Relaxed surfaces of Ni2CoB (Pnma)

Miller indices refer to the conventional cell with roughly a = 5.2 Å, b = 6.6 Å, c = 4.4 Å. A slab's termination, or an adsorbate's site, needn't be the most stable one. Unless it was free, the lattice is the bulk crystal's, which may come from another functional.

A (110) slab (12 B, 12 Co and 24 Ni atoms, net moment 20.9 μB), relaxed in RPBE:
48
Lattice="4.4255 0 0 0 8.4803 0 0 0 25.4421" pbc="T T F"
Ni 0.633 8.469 7.113
B 1.882 1.523 7.216
Ni 1.597 3.5 7.532
Ni 3.8 4.7 7.636
Co 1.603 6.136 7.564
Co 3.811 2.122 7.652
B 4.063 6.668 7.905
Ni 2.851 8.305 8.084
B 0.278 3.267 9.097
Ni 1.5 1.614 9.157
Co 0.577 7.75 9.462
Ni 0.69 5.196 9.646
Ni 2.912 6.321 9.625
Co 2.808 3.73 9.712
B 2.457 8.259 10.133
Ni 3.718 1.409 10.181
Ni 0.677 3.224 11.132
B 1.965 4.844 11.207
Co 1.623 0.917 11.609
Ni 1.548 6.809 11.647
Ni 3.762 7.93 11.698
Co 3.848 5.346 11.801
B 4.153 1.408 12.193
Ni 2.888 3.039 12.229
Ni 1.537 4.864 13.213
B 0.272 6.495 13.249
Co 0.578 2.557 13.642
Ni 0.663 8.453 13.744
Ni 2.878 1.094 13.795
Co 2.802 6.986 13.833
B 2.46 3.059 14.236
Ni 3.748 4.679 14.31
Ni 0.708 6.493 15.261
B 1.969 8.124 15.309
Co 1.617 4.172 15.73
Ni 1.513 1.582 15.817
Ni 3.735 2.707 15.796
Co 3.848 0.153 15.98
B 4.147 4.635 16.345
Ni 2.925 6.288 16.285
Ni 1.574 8.078 17.358
B 0.363 1.234 17.537
Ni 0.625 3.203 17.806
Co 0.615 5.781 17.79
Co 2.822 1.767 17.878
Ni 2.829 4.403 17.911
B 2.544 6.38 18.226
Ni 3.792 7.914 18.329

A (110) slab with C added as an adsorbate (24 B, 1 C, 24 Co and 48 Ni atoms, net moment 40.3 μB), relaxed in RPBE with the first 48 atoms held:
97
Lattice="-8.8509 0 0 -4.4255 -8.4803 0 0 0 25.4421" pbc="T T F"
Ni -8.218 -0.012 5.863
Ni -3.792 -0.012 5.863
B -11.395 -6.958 5.966
B -6.969 -6.958 5.966
Ni -7.254 -4.98 6.282
Ni -2.829 -4.98 6.282
Co -7.248 -2.344 6.314
Co -2.822 -2.344 6.314
Co -9.465 -6.358 6.402
Co -5.04 -6.358 6.402
Ni -9.476 -3.78 6.386
Ni -5.051 -3.78 6.386
B -9.214 -1.812 6.655
B -4.788 -1.812 6.655
Ni -6 -0.175 6.834
Ni -1.574 -0.175 6.834
B -8.572 -5.213 7.847
B -4.147 -5.213 7.847
Ni -11.776 -6.866 7.907
Ni -7.351 -6.866 7.907
Co -8.274 -0.731 8.212
Co -3.848 -0.731 8.212
Ni -8.16 -3.284 8.396
Ni -3.735 -3.284 8.396
Ni -5.939 -2.159 8.375
Ni -1.513 -2.159 8.375
Co -10.468 -4.75 8.462
Co -6.042 -4.75 8.462
Ni -9.559 -7.071 8.931
Ni -5.133 -7.071 8.931
B -6.394 -0.221 8.883
B -1.969 -0.221 8.883
Ni -8.174 -5.256 9.882
Ni -3.748 -5.256 9.882
B -6.886 -3.636 9.957
B -2.46 -3.636 9.957
Co -11.653 -7.564 10.359
Co -7.228 -7.564 10.359
Ni -7.303 -1.671 10.397
Ni -2.878 -1.671 10.397
Ni -5.089 -0.55 10.448
Ni -0.663 -0.55 10.448
Co -9.429 -3.134 10.551
Co -5.003 -3.134 10.551
B -9.123 -7.073 10.943
B -4.698 -7.073 10.943
Ni -10.388 -5.441 10.979
Ni -5.963 -5.441 10.979
Ni -7.308 -3.618 11.966
Ni -2.894 -3.616 11.956
B -8.574 -1.987 12.007
B -4.157 -1.98 12.001
Co -8.271 -5.919 12.388
Co -3.851 -5.922 12.394
Ni -10.401 -7.39 12.543
Ni -5.972 -7.386 12.547
Ni -8.189 -0.034 12.503
Ni -3.77 -0.019 12.492
Co -6.051 -1.5 12.608
Co -1.63 -1.492 12.563
B -10.813 -5.424 12.973
B -6.393 -5.418 12.995
Ni -9.526 -3.802 13.041
Ni -5.102 -3.802 13.068
Ni -8.126 -2.005 14.03
Ni -3.751 -1.98 14.006
B -2.466 -0.364 14.04
B -6.884 -0.36 14.067
Co -2.844 -4.317 14.447
Ni -9.541 -5.756 14.534
Co -7.174 -4.289 14.509
Ni -11.76 -6.899 14.566
Ni -7.347 -6.903 14.556
Ni -5.113 -5.782 14.556
Co -5.018 -8.355 14.735
Co -9.443 -8.31 14.746
Ni -1.543 -2.241 14.947
B -9.075 -3.831 15.059
B -4.712 -3.841 15.112
Ni -5.92 -2.163 15.131
Ni -7.315 -0.35 16.102
Ni -2.81 -0.426 16.077
B -4.123 -7.215 16.242
B -8.435 -7.261 16.331
Ni -8.199 -5.268 16.544
Ni -3.773 -5.307 16.544
Co -10.405 -6.697 16.617
Co -6.087 -6.688 16.621
Ni -10.424 -4.14 16.59
Co -3.663 -2.73 16.559
Co -8.454 -2.632 16.573
Ni -5.979 -4.045 16.753
B -1.68 -2.114 16.926
Ni -5.024 -0.535 17.093
B -6.668 -1.991 17.155
Ni -0.638 -0.428 17.172
C -5.215 -2.394 17.415

A (110) slab with O added as an adsorbate (24 B, 24 Co, 48 Ni and 1 O atoms, net moment 42.2 μB), relaxed in RPBE with the first 48 atoms held:
97
Lattice="-8.8509 0 0 -4.4255 -8.4803 0 0 0 25.4421" pbc="T T F"
Ni -8.218 -0.012 5.863
Ni -3.792 -0.012 5.863
B -11.395 -6.958 5.966
B -6.969 -6.958 5.966
Ni -7.254 -4.98 6.282
Ni -2.829 -4.98 6.282
Co -7.248 -2.344 6.314
Co -2.822 -2.344 6.314
Co -9.465 -6.358 6.402
Co -5.04 -6.358 6.402
Ni -9.476 -3.78 6.386
Ni -5.051 -3.78 6.386
B -9.214 -1.812 6.655
B -4.788 -1.812 6.655
Ni -6 -0.175 6.834
Ni -1.574 -0.175 6.834
B -8.572 -5.213 7.847
B -4.147 -5.213 7.847
Ni -11.776 -6.866 7.907
Ni -7.351 -6.866 7.907
Co -8.274 -0.731 8.212
Co -3.848 -0.731 8.212
Ni -8.16 -3.284 8.396
Ni -3.735 -3.284 8.396
Ni -5.939 -2.159 8.375
Ni -1.513 -2.159 8.375
Co -10.468 -4.75 8.462
Co -6.042 -4.75 8.462
Ni -9.559 -7.071 8.931
Ni -5.133 -7.071 8.931
B -6.394 -0.221 8.883
B -1.969 -0.221 8.883
Ni -8.174 -5.256 9.882
Ni -3.748 -5.256 9.882
B -6.886 -3.636 9.957
B -2.46 -3.636 9.957
Co -11.653 -7.564 10.359
Co -7.228 -7.564 10.359
Ni -7.303 -1.671 10.397
Ni -2.878 -1.671 10.397
Ni -5.089 -0.55 10.448
Ni -0.663 -0.55 10.448
Co -9.429 -3.134 10.551
Co -5.003 -3.134 10.551
B -9.123 -7.073 10.943
B -4.698 -7.073 10.943
Ni -10.388 -5.441 10.979
Ni -5.963 -5.441 10.979
Ni -7.319 -3.623 11.966
Ni -2.885 -3.609 11.96
B -8.573 -1.992 12.017
B -4.158 -1.978 11.989
Co -8.299 -5.914 12.4
Co -3.82 -5.927 12.374
Ni -10.404 -7.393 12.541
Ni -5.966 -7.387 12.541
Ni -8.19 -0.038 12.501
Ni -3.763 -0.02 12.491
Co -6.055 -1.505 12.585
Co -1.617 -1.493 12.602
B -10.783 -5.421 12.976
B -6.418 -5.419 12.983
Ni -9.537 -3.779 13.083
Ni -5.099 -3.807 13.05
Ni -8.142 -2 14.049
Ni -3.716 -1.973 13.997
B -6.874 -0.362 14.049
B -2.46 -0.35 14.052
Co -2.881 -4.321 14.438
Ni -7.351 -6.894 14.544
Ni -5.103 -5.819 14.499
Co -7.171 -4.294 14.507
Ni -11.75 -6.903 14.562
Ni -9.547 -5.732 14.568
Co -5.013 -8.359 14.738
Co -9.431 -8.299 14.735
B -4.806 -3.9 15.098
B -9.039 -3.788 15.115
Ni -5.897 -2.172 15.059
Ni -1.527 -2.222 15.079
Ni -7.282 -0.399 16.079
Ni -2.811 -0.385 16.098
B -4.095 -7.216 16.238
B -8.445 -7.245 16.315
Ni -3.855 -5.268 16.542
Ni -10.478 -4.225 16.531
Co -3.722 -2.724 16.452
Co -10.42 -6.755 16.621
Co -6.082 -6.626 16.612
Ni -8.197 -5.274 16.561
Ni -6.018 -4.015 16.73
Co -8.298 -2.675 16.68
B -6.396 -2.054 16.986
Ni -5.034 -0.617 17.031
B -1.843 -2.178 17.15
Ni -0.589 -0.259 17.203
O -9.745 -1.988 18.094

A (110) slab (24 B, 24 Co and 48 Ni atoms, net moment 42 μB), relaxed in RPBE with the first 48 atoms held:
96
Lattice="-8.8509 0 0 -4.4255 -8.4803 0 0 0 25.4421" pbc="T T F"
Ni -8.218 -0.012 5.863
Ni -3.792 -0.012 5.863
B -11.395 -6.958 5.966
B -6.969 -6.958 5.966
Ni -7.254 -4.98 6.282
Ni -2.829 -4.98 6.282
Co -7.248 -2.344 6.314
Co -2.822 -2.344 6.314
Co -9.465 -6.358 6.402
Co -5.04 -6.358 6.402
Ni -9.476 -3.78 6.386
Ni -5.051 -3.78 6.386
B -9.214 -1.812 6.655
B -4.788 -1.812 6.655
Ni -6 -0.175 6.834
Ni -1.574 -0.175 6.834
B -8.572 -5.213 7.847
B -4.147 -5.213 7.847
Ni -11.776 -6.866 7.907
Ni -7.351 -6.866 7.907
Co -8.274 -0.731 8.212
Co -3.848 -0.731 8.212
Ni -8.16 -3.284 8.396
Ni -3.735 -3.284 8.396
Ni -5.939 -2.159 8.375
Ni -1.513 -2.159 8.375
Co -10.468 -4.75 8.462
Co -6.042 -4.75 8.462
Ni -9.559 -7.071 8.931
Ni -5.133 -7.071 8.931
B -6.394 -0.221 8.883
B -1.969 -0.221 8.883
Ni -8.174 -5.256 9.882
Ni -3.748 -5.256 9.882
B -6.886 -3.636 9.957
B -2.46 -3.636 9.957
Co -11.653 -7.564 10.359
Co -7.228 -7.564 10.359
Ni -7.303 -1.671 10.397
Ni -2.878 -1.671 10.397
Ni -5.089 -0.55 10.448
Ni -0.663 -0.55 10.448
Co -9.429 -3.134 10.551
Co -5.003 -3.134 10.551
B -9.123 -7.073 10.943
B -4.698 -7.073 10.943
Ni -10.388 -5.441 10.979
Ni -5.963 -5.441 10.979
Ni -7.312 -3.618 11.968
Ni -2.892 -3.613 11.959
B -8.578 -1.988 12.005
B -4.155 -1.977 11.99
Co -8.282 -5.918 12.396
Co -3.839 -5.926 12.387
Ni -10.404 -7.387 12.545
Ni -5.97 -7.384 12.547
Ni -8.187 -0.034 12.498
Ni -3.767 -0.016 12.492
Co -6.046 -1.496 12.597
Co -1.627 -1.487 12.571
B -10.806 -5.422 12.979
B -6.401 -5.419 12.991
Ni -9.535 -3.794 13.056
Ni -5.099 -3.804 13.064
Ni -8.13 -2.001 14.02
Ni -3.731 -1.969 13.999
B -6.884 -0.356 14.064
B -2.456 -0.353 14.052
Ni -5.109 -5.804 14.532
Co -7.18 -4.295 14.506
Co -2.864 -4.317 14.456
Ni -11.753 -6.894 14.574
Ni -7.35 -6.899 14.561
Ni -9.551 -5.741 14.553
Co -5.001 -8.352 14.733
Co -9.434 -8.3 14.743
Ni -1.528 -2.222 14.983
B -4.78 -3.873 15.117
B -9.065 -3.821 15.081
Ni -5.907 -2.165 15.075
Ni -7.301 -0.378 16.109
Ni -2.814 -0.418 16.108
B -4.104 -7.219 16.249
B -8.433 -7.268 16.331
Co -3.667 -2.731 16.467
Co -10.399 -6.743 16.624
Co -6.067 -6.686 16.63
Ni -8.205 -5.279 16.56
Ni -3.829 -5.269 16.554
Ni -10.444 -4.141 16.603
Co -8.373 -2.661 16.581
Ni -6.026 -4.006 16.726
B -6.485 -2.057 16.983
B -1.665 -2.138 16.962
Ni -5.053 -0.658 17.029
Ni -0.63 -0.462 17.153
